Relaxed surfaces of WCu2S4 (I-42m)

Miller indices refer to the conventional cell with roughly a = 5.4 Å, c = 10.0 Å. A slab's termination, or an adsorbate's site, needn't be the most stable one. Unless it was free, the lattice is the bulk crystal's, which may come from another functional.

A (001) slab (6 Cu, 12 S and 3 W atoms), relaxed in r2SCAN+D4:
21
Lattice="5.3992 0 0 0 5.3992 0 0 0 27.5066" pbc="T T F"
S 4.108 1.292 7.359
S 1.292 4.108 7.359
W 0 0 8.64
Cu 2.7 0 8.655
Cu 0 2.7 8.655
S 1.284 1.284 9.938
S 4.115 4.115 9.938
S 3.988 1.411 12.466
S 1.411 3.988 12.466
Cu 2.7 0 13.753
Cu 0 2.7 13.753
W 2.7 2.7 13.753
S 1.411 1.411 15.041
S 3.988 3.988 15.041
S 4.115 1.284 17.569
S 1.284 4.115 17.569
W 0 0 18.866
Cu 2.7 0 18.852
Cu 0 2.7 18.852
S 1.292 1.292 20.148
S 4.108 4.108 20.148
